Relaxed structures from a DFT study of randomly placed O atoms on N sites in TaN (Fm-3m); 12.0 per 100 lattice sites, or 24% of the N sites

They can include metastable forms, forms that only their symmetry keeps from distorting, and reference structures, such as a clean host or a free molecule. Many lattices were held, and may come from another functional. Learned potentials proposed many of the starting structures, and made any amorphous part.

A periodic cell (79 N, 25 O and 104 Ta atoms), relaxed in PBEsol with the lattice free:
208
Lattice="10.6772 6.8943 0.0286 -6.4737 9.2745 -6.5072 -4.3602 7.091 11.065" pbc="T T T"
Ta -0.036 13.544 -4.832
Ta -4.281 8.724 -4.669
N -0.215 11.237 -4.72
Ta 2.043 11.222 -4.541
Ta -2.326 11.85 -4.47
N 2.024 13.461 -4.547
N -4.366 6.626 -4.393
O -2.468 9.76 -4.366
Ta 4.163 13.745 -4.359
Ta 2.275 16.068 -4.352
N -6.274 9.216 -4.323
N -4.509 11.872 -4.274
N -2.111 13.955 -4.319
O -4.258 8.581 -2.56
O 6.258 11.297 -2.526
Ta -0.08 11.49 -2.472
N -0.069 13.675 -2.487
N -0.196 9.211 -2.442
N 2.101 11.449 -2.394
Ta 2.124 13.708 -2.365
Ta 2.079 9.2 -2.333
N -2.307 11.575 -2.3
N 2.28 15.992 -2.293
Ta 1.731 18.284 -2.261
N -2.27 6.82 -2.212
N 2.038 6.892 -2.195
Ta -6.22 9.404 -2.185
N -6.754 11.481 -2.216
N 4.257 13.997 -2.196
Ta 0.046 15.916 -2.223
Ta -4.355 6.571 -2.137
Ta -0.14 6.975 -2.134
Ta -2.367 9.445 -2.118
N 4.262 9.456 -2.14
Ta -4.509 11.727 -2.106
Ta 4.21 11.69 -2.066
Ta -2.214 13.77 -2.146
N -4.394 14.044 -2.093
N -2.194 15.896 -2.058
N -0.196 4.715 -1.977
Ta 4.171 7.193 -2.017
Ta 6.395 9.096 -1.965
Ta -2.375 4.558 -1.725
Ta -0.001 9.182 -0.381
O 7.058 10.312 -0.391
Ta 1.953 11.293 -0.334
Ta 0.198 13.677 -0.298
Ta 2.088 15.969 -0.298
Ta -1.655 11.525 -0.177
Ta -2.117 7.318 -0.092
Ta 1.901 7.283 -0.064
Ta 4.075 13.745 -0.057
N 1.914 18.101 -0.097
Ta 1.976 2.698 0.037
Ta 4.097 4.937 0.024
N 8.523 6.886 -0.007
N -4.389 7.312 0.044
Ta 3.958 9.286 -0.043
Ta -6.637 11.516 -0.029
O -3.696 11.611 -0.044
Ta -4.401 13.775 0.026
N 4.183 16.076 0.042
Ta 6.263 6.976 0.068
Ta -4.381 9.566 0.101
Ta -8.736 13.481 0.066
N -2.023 13.629 0.075
N -6.607 13.824 0.054
Ta -2.094 15.768 0.099
N 0.037 15.858 0.117
N 1.97 5.025 0.184
Ta -0.146 5.278 0.17
N 4.036 7.109 0.172
Ta 8.56 8.918 0.165
N -2.111 9.468 0.162
N 4.085 11.515 0.211
Ta -0.225 18.038 0.179
O -0.13 3.176 0.3
N -2.224 5.254 0.338
O -3.712 16.948 0.311
Ta 6.302 12.095 0.391
N -0.102 7.325 0.702
N 1.929 9.365 0.715
O 0.218 11.887 0.733
O 2.035 14.139 0.7
O -1.569 17.201 1.475
Ta -4.533 11.615 1.949
O 6.593 6.39 2.15
Ta 6.421 8.973 2.106
O 8.579 9.918 2.098
O -2.105 11.586 2.122
Ta -4.35 15.904 2.109
Ta 1.708 18.4 2.147
Ta -0.144 2.107 2.181
N -6.716 11.548 2.21
Ta -6.533 13.723 2.166
N -8.676 13.852 2.205
N 4.155 14.124 2.225
Ta 4.314 16.32 2.23
Ta 2.087 4.764 2.304
Ta 4.248 6.748 2.275
N -4.343 13.768 2.314
Ta -2.196 13.997 2.286
N -0.229 19.123 2.273
N -0.101 5.091 2.382
Ta -4.377 7.242 2.392
N -2.16 7.293 2.437
N -4.274 9.448 2.364
Ta -2.141 9.364 2.421
O 4.223 9.774 2.404
O 6.385 11.013 2.365
N -6.524 15.908 2.351
Ta -0.163 16.004 2.36
Ta -2.318 18.957 2.38
Ta -0.096 21.229 2.353
Ta -2.299 5.179 2.457
N -0.076 9.571 2.519
Ta 4.336 11.907 2.475
N -0.037 13.849 2.506
O 2.072 16.132 2.504
N 2.169 7.163 2.562
N 2.201 11.671 2.551
Ta 2.095 13.768 2.678
Ta 0.043 7.415 2.759
Ta 2.014 9.512 2.798
Ta 0.098 11.695 2.75
N -4.379 11.616 3.999
Ta -4.353 18.068 4.165
N 1.973 18.55 4.248
Ta 4.857 8.65 4.295
N -6.563 13.74 4.315
N -4.484 15.887 4.348
Ta -2.296 16.142 4.346
Ta -0.183 18.184 4.323
N -2.249 4.286 4.42
Ta -6.521 11.569 4.386
Ta -8.716 13.875 4.378
N -2.262 13.907 4.438
N 4.142 16.238 4.428
O -6.474 17.964 4.361
N -2.274 18.463 4.419
Ta -0.079 4.397 4.46
Ta 4.25 14.025 4.483
Ta -6.686 15.92 4.489
Ta -10.724 16.383 4.531
O -8.654 16.936 4.535
O -0.13 20.267 4.543
Ta -2.075 21.231 4.492
N -0.136 6.49 4.641
N -4.294 7.41 4.597
N -2.284 9.564 4.561
N 4.194 11.814 4.583
Ta 6.375 12.031 4.554
Ta -4.404 13.685 4.582
N -0.11 15.996 4.553
Ta -2.114 7.417 4.687
O 2.859 8.853 4.653
Ta -0.11 13.843 4.692
N 2.086 14.173 4.719
Ta 2.021 16.371 4.722
Ta 1.99 6.983 4.805
Ta -0.108 9.5 4.776
Ta -4.425 9.644 4.764
N -0.272 11.604 4.823
Ta 1.947 11.869 4.781
O 6.301 9.982 4.936
Ta -2.438 11.726 4.868
Ta 2.044 18.426 6.44
Ta -6.571 13.624 6.47
Ta -4.741 16.097 6.523
N -2.511 16.104 6.524
Ta 2.021 9.527 6.6
Ta -2.299 13.949 6.646
Ta 4.192 16.452 6.648
O -2.116 6.33 6.684
Ta -0.089 6.907 6.68
N 6.36 12.031 6.712
Ta 4.181 12.052 6.66
N 4.349 14.276 6.699
Ta -0.224 16.373 6.718
N -0.139 18.633 6.668
Ta -4.131 7.307 6.806
O 4.184 9.955 6.751
Ta -4.496 11.736 6.817
N -4.462 13.95 6.774
Ta 2.13 14.04 6.838
Ta -2.199 9.412 6.872
O -0.094 9.994 6.943
Ta -0.155 12.107 6.89
N -0.087 14.262 6.876
N 1.988 16.246 6.916
N -4.341 9.525 6.964
N -2.278 11.685 6.96
N 2.006 11.79 6.977
N -6.607 11.575 7.264
Ta 0.03 8.817 8.698
N 1.958 9.711 8.728
N 4.201 11.815 8.843
Ta -2.236 6.936 8.868
N -4.381 7.388 8.927
Ta 4.135 13.991 8.884
N -2.036 9.369 9.007
N -0.159 12.069 8.994
N 1.948 14.039 8.993
N 4.21 16.284 8.988
Ta -4.275 9.557 9.139
Ta -2.34 11.674 9.114
Ta 2.041 11.824 9.188
O 1.332 10.754 10.882

A periodic cell (79 N, 25 O and 104 Ta atoms), relaxed in PBEsol with the lattice free:
208
Lattice="-12.0937 -0.0183 -6.3614 -4.8821 8.4619 8.5775 4.9093 8.4878 -8.5859" pbc="T T T"
N -7.319 8.463 -12.824
Ta -5.041 8.635 -12.676
N 0.117 8.315 -10.759
N -7.11 6.328 -10.68
N -9.426 8.447 -10.652
Ta -7.179 8.466 -10.657
Ta -5.077 10.557 -10.709
N -7.382 10.73 -10.675
Ta -9.393 6.164 -10.613
Ta -4.759 6.485 -10.585
O -4.142 8.617 -10.578
Ta -1.994 8.77 -10.62
N -5.435 6.305 -8.563
Ta -2.421 6.479 -8.57
Ta -5.107 8.427 -8.636
Ta 0.361 8.516 -8.632
N 2.574 8.505 -8.63
Ta -7.236 10.538 -8.557
N -5.099 10.693 -8.569
O -6.642 3.991 -8.463
Ta -9.694 4.192 -8.536
Ta -7.497 6.203 -8.491
N -9.774 6.315 -8.503
N -7.346 8.369 -8.452
Ta -9.639 8.455 -8.454
N -1.763 8.621 -8.497
N -9.404 10.614 -8.539
Ta -9.925 12.708 -8.518
N -7.469 12.725 -8.539
Ta -3.036 10.664 -8.308
O -1.474 5.831 -6.72
Ta -2.892 8.674 -6.675
Ta -2.646 4.198 -6.552
Ta -4.744 6.332 -6.558
N -4.893 4.194 -6.47
N -5.058 8.492 -6.462
Ta 2.467 8.536 -6.486
O -1.751 10.59 -6.509
N -7.819 1.854 -6.361
Ta -7.536 4.058 -6.436
Ta -9.417 6.238 -6.381
N 2.552 6.309 -6.397
Ta 0.424 6.542 -6.428
N -11.928 10.618 -6.36
Ta -9.682 10.579 -6.386
N -7.413 10.595 -6.396
Ta -5.084 10.726 -6.412
Ta 0.492 10.706 -6.422
N 2.734 10.698 -6.434
N -9.956 12.732 -6.376
Ta -2.562 12.659 -6.427
Ta -7.556 12.828 -6.369
N -9.756 4.174 -6.292
N -7.108 6.213 -6.273
N -11.641 6.348 -6.262
N -9.436 8.411 -6.279
Ta -7.256 8.371 -6.268
N -5.465 12.829 -6.337
O -11.471 14.762 -6.27
Ta -9.412 14.765 -6.307
N -7.204 15.042 -6.28
Ta -11.695 8.467 -6.224
Ta -9.892 2.11 -6.146
O -1.051 7.906 -5.679
Ta -2.483 6.517 -4.954
O -3.081 8.635 -4.483
Ta -6.72 1.944 -4.412
N -4.423 2.04 -4.353
N -2.511 4.412 -4.356
N -4.842 6.345 -4.39
Ta -3.045 10.792 -4.439
N -7.133 4.037 -4.332
Ta -4.778 4.24 -4.277
N 1.952 4.208 -4.279
N 0.549 6.376 -4.29
Ta -5.18 8.417 -4.285
Ta 0.535 8.52 -4.336
N 0.066 10.531 -4.307
N -9.554 10.632 -4.255
N -5.137 10.622 -4.275
Ta 2.431 10.627 -4.299
N -1.981 12.586 -4.339
Ta 0.127 12.622 -4.31
N -7.274 12.667 -4.262
Ta -4.943 12.786 -4.298
Ta -12.037 2.148 -4.2
N -12.111 4.379 -4.228
Ta -0.19 4.387 -4.241
N -9.537 6.206 -4.201
Ta -7.279 10.472 -4.217
N -11.794 12.637 -4.171
Ta -9.562 12.807 -4.221
Ta -12.224 14.763 -4.242
Ta -7.61 14.884 -4.179
N -9.899 14.964 -4.181
O -7.822 0.052 -4.085
O -9.004 2.151 -4.098
Ta -9.953 4.067 -4.11
Ta -6.996 6.166 -4.064
Ta -11.818 6.538 -4.076
N -7.423 8.275 -4.119
Ta -9.612 8.415 -4.14
Ta -11.775 10.489 -4.123
O -5.518 14.905 -4.133
O -12.739 8.524 -3.774
O -2.803 6.551 -2.945
O -0.904 8.079 -2.936
Ta -4.421 14.678 -2.254
Ta -4.457 2.02 -2.174
Ta -0.127 2.217 -2.182
Ta -6.558 3.951 -2.229
N 0.124 4.391 -2.157
Ta -2.134 4.697 -2.168
O -7.855 5.612 -2.175
N -4.573 8.566 -2.174
Ta 0.43 10.542 -2.161
Ta -2.452 12.525 -2.245
N -0.171 12.645 -2.16
N -5.443 12.858 -2.188
N -2.302 14.794 -2.176
N -2.279 2.424 -2.141
N -4.376 4.218 -2.092
O -14.077 4.293 -2.09
Ta -11.974 4.46 -2.072
Ta -4.722 6.357 -2.141
Ta 0.209 6.567 -2.098
O -8.922 8.297 -2.081
Ta -6.803 8.5 -2.1
Ta -9.655 10.39 -2.15
N -7.352 10.703 -2.099
Ta -5.039 10.724 -2.128
N -9.846 12.643 -2.101
Ta -7.555 12.905 -2.139
N -7.345 15.107 -2.067
N -9.865 4.152 -1.989
Ta -9.802 6.286 -2.043
Ta -12.129 12.635 -2.021
Ta -0.088 14.804 -2.018
O -12.844 6.492 -1.948
Ta -2.518 8.344 -1.874
O -1.742 10.422 -1.875
N -11.73 10.595 -1.914
O -7.908 2.276 -1.807
Ta -11.989 8.534 -1.819
Ta -6.993 6.278 -0.327
Ta -4.531 12.665 -0.243
Ta -9.609 8.358 -0.067
N -7.197 12.747 -0.064
N -4.552 14.809 -0.07
N -0.045 2.034 -0.015
N -4.496 2.119 0.015
Ta -2.283 2.209 -0.012
O -6.624 4.087 -0.028
Ta -0.033 4.291 -0.024
N -2.198 4.432 -0.006
N -9.083 6.286 -0.024
N -4.871 6.328 0.045
Ta -15.043 8.406 0.009
N -7.237 8.395 -0.003
Ta -4.974 8.539 0.037
Ta -12.643 10.552 0.023
O -9.147 10.578 -0.03
Ta -6.923 10.609 0.01
N -4.61 10.595 0.01
N -2.393 12.605 0.037
Ta -0.093 12.731 0.011
Ta -9.417 12.859 -0.006
Ta -2.255 14.747 0.014
Ta -0.172 16.767 -0.036
Ta -4.458 4.182 0.092
Ta -10.1 4.415 0.135
N -14.787 6.327 0.104
Ta -12.204 6.423 0.147
N -12.884 8.423 0.134
Ta -2.765 6.531 0.172
N -1.719 8.382 0.165
N -14.865 10.527 0.201
Ta -1.963 10.495 0.279
Ta -11.568 8.565 1.933
N -7.198 6.3 1.97
O -4.242 12.777 2.04
O -5.396 4.29 2.144
Ta -2.429 4.32 2.143
Ta -9.432 6.224 2.099
N -9.458 8.383 2.085
Ta -7.306 8.457 2.122
Ta -9.595 10.555 2.149
N -7.4 10.571 2.127
Ta -4.873 6.326 2.207
O -1.812 6.38 2.21
Ta -2.784 8.399 2.163
N -5.053 8.484 2.185
N -2.897 10.53 2.197
Ta -5.033 10.652 2.157
O -14.965 8.401 2.273
Ta -2.082 12.567 2.271
Ta -7.342 6.192 4.244
N -7.227 8.448 4.247
Ta -2.866 6.326 4.25
Ta -9.399 8.308 4.299
N -2.802 8.47 4.278
Ta -4.994 8.573 4.334
Ta -2.466 10.62 4.323
Ta -7.048 10.669 4.285
N -4.706 10.735 4.272
N -5.127 6.363 4.374
N -5.212 8.51 6.442
Ta -7.362 8.567 6.388

A periodic cell (79 N, 25 O and 104 Ta atoms), relaxed in PBEsol with the lattice free:
208
Lattice="0.0076 -8.1901 8.2091 -5.1062 8.3392 8.3547 -15.5948 -2.1553 -2.1698" pbc="T T T"
Ta -12.766 -2.216 -0.198
N -15.016 -2.1 -0.083
Ta -15.667 -0.099 -0.079
N -10.508 -2.072 -0.021
Ta -0.121 -0.009 0.032
N -3.152 0.043 0.054
Ta -10.6 0.074 0.095
Ta -7.605 -0.143 1.848
N -15.028 -4.178 1.934
Ta -12.785 -4.249 1.87
Ta -15.668 -2.156 1.919
O -8.49 -2.227 1.895
N -15.02 -0.109 1.899
N -10.524 -4.111 2.04
N -12.858 -2.155 1.953
Ta -5.365 -2.15 1.969
Ta -15.59 1.973 1.976
N -7.527 1.962 2.046
N -3.14 2.018 2.024
Ta -10.665 -1.96 2.144
N -3.145 -1.966 2.095
Ta -0.127 -2.036 2.054
Ta -12.826 -0.032 2.071
Ta -2.441 0.031 2.069
N -9.766 0.085 2.13
O -5.418 0.056 2.104
Ta -10.694 2.083 2.125
Ta -15.684 -4.206 3.935
N -14.966 -2.198 3.902
Ta -12.787 -6.322 3.962
N -15.05 -6.203 4.032
N -12.89 -4.181 4.038
O -8.448 -4.221 3.964
Ta -7.54 -2.229 3.956
Ta -15.724 -0.127 3.966
O -7.464 -0.064 4.008
N -10.515 -6.168 4.089
Ta -5.359 -4.176 4.058
N -3.112 -4.059 4.131
Ta -0.214 -4.072 4.096
Ta -12.829 -2.029 4.13
N -9.737 -1.97 4.14
N -5.324 -1.995 4.137
Ta -2.491 -2.023 4.122
N -18.077 0.004 4.111
N -13.53 0.026 4.121
N -3.114 0.017 4.073
Ta -10.459 0.054 4.149
N -15.421 2.013 4.096
N -9.741 2.039 4.107
Ta -17.75 2.095 4.08
Ta -12.844 2.054 4.148
Ta -2.412 2.083 4.119
Ta -15.635 4.108 4.12
N -13.414 4.095 4.128
Ta -10.474 4.111 4.134
Ta -10.665 -3.997 4.2
Ta -7.551 2.131 4.183
O -8.268 4.176 4.201
Ta -5.314 0.161 4.318
N -4.561 2.176 4.262
Ta -15.71 -2.119 5.868
Ta -12.709 -8.365 5.975
N -8.387 -6.257 6.049
N -12.906 -6.211 6.038
O -14.952 -8.263 6.111
N -10.503 -8.207 6.111
Ta -15.693 -6.246 6.069
Ta -5.328 -6.199 6.102
Ta -0.125 -6.115 6.135
N -15.52 -4.194 6.114
Ta -7.542 -4.218 6.058
Ta -12.795 -4.059 6.137
Ta -2.507 -4.101 6.117
N -3.159 -2.072 6.124
N -7.59 -2.042 6.101
Ta -12.83 -0.003 6.124
Ta -18.078 4.104 6.145
Ta -10.566 -6.051 6.202
N -3.113 -6.149 6.195
N -5.245 -4.068 6.204
N -9.722 -4.025 6.215
N -17.843 -2.109 6.157
N -13.522 -2.034 6.236
Ta -10.39 -1.991 6.189
N -15.572 -0.041 6.174
N -9.713 0.024 6.166
Ta -2.408 0.015 6.157
Ta -17.82 0.05 6.221
Ta -7.56 0.086 6.212
N -13.413 2.028 6.187
O -18.749 2.058 6.194
Ta -15.671 2.084 6.221
Ta -10.473 2.057 6.183
N -15.025 4.136 6.187
Ta -12.856 4.139 6.18
N -9.903 4.148 6.205
Ta -15.691 6.161 6.209
Ta -10.409 6.198 6.228
Ta -5.221 6.222 6.247
Ta -5.361 -1.891 6.304
O -8.286 2.171 6.268
Ta -5.156 2.179 6.274
Ta -7.615 4.23 6.265
N -4.518 4.176 6.26
N -4.559 0.141 6.377
O -17.95 -4.073 8.05
N -12.859 -8.255 8.115
N -8.38 -8.309 8.071
Ta -5.354 -8.263 8.118
N -14.972 -6.276 8.075
Ta -7.496 -6.29 8.088
Ta -12.783 -6.135 8.148
O -15.748 -2.137 8.095
Ta -2.255 -2.073 8.063
Ta -2.476 -6.171 8.206
N -7.597 -4.167 8.184
O -3.199 -4.154 8.164
O -13.618 -4.042 8.166
Ta -10.425 -4.031 8.244
Ta -12.772 -2.049 8.222
N -9.784 -1.988 8.195
N -18.739 0.04 8.209
N -13.058 0.006 8.245
Ta -10.745 0.014 8.214
Ta -18.104 2.064 8.227
N -18.652 4.117 8.201
Ta -15.781 4.113 8.23
Ta -12.847 6.205 8.225
O -9.692 -6.06 8.31
N -5.314 -6.106 8.281
Ta -15.809 -4.294 8.279
Ta -5.414 -3.973 8.348
Ta -7.562 -2.02 8.3
Ta -17.94 -1.895 8.268
Ta -15.744 0.062 8.278
N -7.716 0.103 8.29
Ta -5.503 0.147 8.314
O -9.802 2.022 8.269
N -15.061 2.054 8.268
Ta -12.892 2.102 8.274
O -4.417 2.116 8.267
Ta -7.544 2.193 8.312
O -13.598 4.216 8.337
Ta -10.432 4.184 8.28
N -8.172 4.211 8.297
Ta -5.297 4.22 8.303
N -9.82 6.218 8.282
Ta -7.635 6.302 8.341
N -4.775 6.269 8.32
O -4.398 -1.958 8.356
Ta -2.411 -4.131 10.249
N -13.442 -1.986 10.228
N -13.134 -6.13 10.262
Ta -17.987 -4.083 10.273
N -15.026 -4.132 10.271
N -9.817 -4.13 10.265
Ta -12.847 -4.046 10.279
Ta -7.578 -4.034 10.325
N -4.548 -3.912 10.324
Ta -15.669 -2.076 10.288
N -18.618 -2.034 10.312
Ta -10.388 -2.005 10.276
N -8.242 -1.98 10.343
Ta -5.245 -1.925 10.337
Ta -18.111 0.013 10.271
O -15.01 0.02 10.299
Ta -12.813 0.062 10.343
O -9.717 0.083 10.269
N -4.547 0.052 10.253
O -18.753 2.063 10.273
Ta -15.728 2.113 10.296
N -8.112 2.145 10.334
Ta -5.258 2.152 10.347
Ta -12.808 4.113 10.308
N -9.832 4.177 10.346
Ta -5.353 -5.939 10.425
Ta -7.57 0.065 10.354
N -13.483 2.13 10.388
Ta -10.394 2.135 10.358
Ta -7.637 4.25 10.396
N -4.744 4.232 10.379
N -18.62 -4.085 12.29
O -3.021 -3.994 12.317
Ta -18.004 -2.042 12.311
O -14.911 -1.981 12.333
Ta -12.768 -2.029 12.349
N -4.616 -1.934 12.314
N -18.687 -0.016 12.333
Ta -15.765 0.036 12.345
Ta -5.207 -3.975 12.419
N -9.889 -1.985 12.372
Ta -7.616 -1.951 12.384
O -13.582 0.122 12.42
Ta -10.501 0.078 12.388
O -8.321 0.078 12.4
Ta -5.241 0.115 12.372
Ta -12.832 2.119 12.391
N -9.799 2.108 12.387
Ta -7.623 2.177 12.44
N -4.799 2.197 12.432
N -18.636 -2.035 14.326
N -13.457 -1.952 14.431
Ta -12.83 0.055 14.437
O -9.714 0.073 14.437
N -8.129 -1.914 14.456
Ta -7.399 0.134 14.5
N -5.03 0.127 14.477
